Relaxed crystal structures

ZnIn2HfN4 (Pmn21), relaxed in r2SCAN+rVV10:
{"group": "Pmn2_1", "cell": {"a": 6.909, "b": 6.012, "c": 5.53}, "sites": [["In", "4b", 0.2503, 0.3324, 0], ["Zn", "2a", 0, 0.8323, 0.0009], ["Hf", "2a", 0, 0.1608, 0.5], ["N", "4b", 0.2482, 0.3232, 0.3923], ["N", "2a", 0, 0.8423, 0.3713], ["N", "2a", 0, 0.1555, 0.8701]]}

YIn7N8 (P3m1), relaxed in r2SCAN+rVV10:
{"group": "P3m1", "cell": {"a": 7.144, "c": 5.707}, "sites": [["Y", "1c", "2/3", "1/3", 0], ["In", "3d", 0.166, 0.834, -0.0013], ["In", "1b", "1/3", "2/3", 0.4991], ["In", "3d", 0.8354, 0.1646, 0.5021], ["N", "1c", "2/3", "1/3", 0.3979], ["N", "3d", 0.1671, 0.8329, 0.3796], ["N", "1b", "1/3", "2/3", 0.8808], ["N", "3d", 0.8377, 0.1623, 0.8798]]}

ScIn7N8 (P3m1), relaxed in r2SCAN+rVV10:
{"group": "P3m1", "cell": {"a": 7.066, "c": 5.666}, "sites": [["Sc", "1c", "2/3", "1/3", 0], ["In", "3d", 0.166, 0.834, -0.0006], ["In", "1b", "1/3", "2/3", 0.4996], ["In", "3d", 0.8326, 0.1674, 0.5014], ["N", "1c", "2/3", "1/3", 0.3702], ["N", "3d", 0.1663, 0.8337, 0.3815], ["N", "1b", "1/3", "2/3", 0.8812], ["N", "3d", 0.8297, 0.1703, 0.8843]]}

YIn11N12 (Cm), relaxed in r2SCAN+rVV10:
{"group": "Im", "cell": {"a": 6.164, "b": 10.684, "c": 11.414, "beta": 90}, "sites": [["Y", "2a", 0.001, 0, -0.0032], ["In", "2a", -0.0006, 0, 0.5021], ["In", "2a", 0.3334, 0, 0.2516], ["In", "2a", 0.3383, 0, 0.7494], ["In", "4b", -0.0022, 0.3353, 0.0002], ["In", "4b", 0.0026, 0.3313, 0.4995], ["In", "4b", 0.3319, 0.3307, 0.2484], ["In", "4b", 0.333, 0.3337, 0.7526], ["N", "2a", 0, 0, 0.1939], ["N", "2a", 0.0002, 0, 0.6939], ["N", "2a", 0.3311, 0, 0.4415], ["N", "2a", 0.3475, 0, 0.9387], ["N", "4b", -0.0012, 0.3321, 0.19], ["N", "4b", 0.0015, 0.3346, 0.6898], ["N", "4b", 0.3304, 0.3268, 0.4375], ["N", "4b", 0.3312, 0.3342, 0.9426]]}

ScIn17N18 (R3m), relaxed in r2SCAN+rVV10:
{"group": "R3m", "cell": {"a": 10.606, "c": 17.063}, "sites": [["Sc", "3a", 0, 0, -0.0006], ["In", "3a", 0, 0, 0.3332], ["In", "3a", 0, 0, 0.6671], ["In", "18c", 0.3327, -0.0003, -0.0002], ["In", "9b", 0.1105, 0.8895, 0.1659], ["In", "9b", 0.1111, 0.8889, 0.5], ["In", "9b", 0.1112, 0.8888, 0.8341], ["N", "3a", 0, 0, 0.1225], ["N", "3a", 0, 0, 0.4598], ["N", "3a", 0, 0, 0.7938], ["N", "18c", 0.3335, 0.0002, 0.1267], ["N", "9b", 0.1111, 0.8889, 0.2928], ["N", "9b", 0.111, 0.889, 0.6267], ["N", "9b", 0.1087, 0.8913, 0.9613]]}

YIn11N12 (P3m1), relaxed in r2SCAN+rVV10:
{"group": "P3m1", "cell": {"a": 3.53, "c": 34.366}, "sites": [["Y", "1a", 0, 0, 0.0256], ["In", "1b", "1/3", "2/3", 0.1043], ["In", "1c", "2/3", "1/3", 0.1875], ["In", "1b", "1/3", "2/3", 0.2709], ["In", "1c", "2/3", "1/3", 0.3542], ["In", "1b", "1/3", "2/3", 0.4376], ["In", "1c", "2/3", "1/3", 0.5209], ["In", "1b", "1/3", "2/3", 0.6042], ["In", "1c", "2/3", "1/3", 0.6875], ["In", "1b", "1/3", "2/3", 0.7709], ["In", "1c", "2/3", "1/3", 0.8543], ["In", "1b", "1/3", "2/3", 0.938], ["N", "1b", "1/3", "2/3", 0.0004], ["N", "1c", "2/3", "1/3", 0.0789], ["N", "1b", "1/3", "2/3", 0.1667], ["N", "1c", "2/3", "1/3", 0.25], ["N", "1b", "1/3", "2/3", 0.3334], ["N", "1c", "2/3", "1/3", 0.4168], ["N", "1b", "1/3", "2/3", 0.5002], ["N", "1c", "2/3", "1/3", 0.5835], ["N", "1b", "1/3", "2/3", 0.6668], ["N", "1c", "2/3", "1/3", 0.7501], ["N", "1b", "1/3", "2/3", 0.8335], ["N", "1c", "2/3", "1/3", 0.9167]]}

YIn11N12 (Cmc21), relaxed in r2SCAN+rVV10:
{"group": "Cmc2_1", "cell": {"a": 21.375, "b": 12.334, "c": 5.7}, "sites": [["Y", "4a", 0, 0.0883, 0.0003], ["In", "4a", 0, 0.5831, -0.0001], ["In", "8b", 0.1684, 0.0842, -0.0007], ["In", "8b", 0.1669, 0.5835, 0.0006], ["In", "8b", 0.0847, 0.3368, -0.0002], ["In", "8b", 0.25, 0.3336, -0.0002], ["In", "8b", 0.4149, 0.3301, 0.0019], ["N", "4a", 0, 0.0873, 0.3991], ["N", "4a", 0, 0.5835, 0.3809], ["N", "8b", 0.167, 0.0826, 0.3803], ["N", "8b", 0.1677, 0.5817, 0.38], ["N", "8b", 0.0835, 0.3356, 0.38], ["N", "8b", 0.249, 0.3323, 0.3798], ["N", "8b", 0.4126, 0.3284, 0.3808]]}

YIn11N12 (Pmc21), relaxed in r2SCAN+rVV10:
{"group": "Pmc2_1", "cell": {"a": 21.408, "b": 6.159, "c": 5.698}, "sites": [["Y", "2a", 0, 0.1771, -0.0008], ["In", "4c", 0.0875, 0.6676, 0.0016], ["In", "4c", 0.1706, 0.1689, -0.0004], ["In", "4c", 0.2523, 0.6672, -0.0003], ["In", "4c", 0.3353, 0.1665, 0], ["In", "4c", 0.4175, 0.6664, -0.0001], ["In", "2b", 0.5, 0.1664, -0.0001], ["N", "2a", 0, 0.1761, 0.3996], ["N", "4c", 0.0887, 0.6631, 0.3811], ["N", "4c", 0.1697, 0.1637, 0.38], ["N", "4c", 0.2531, 0.665, 0.3797], ["N", "4c", 0.3349, 0.1657, 0.38], ["N", "4c", 0.4176, 0.6658, 0.3798], ["N", "2b", 0.5, 0.1659, 0.38]]}
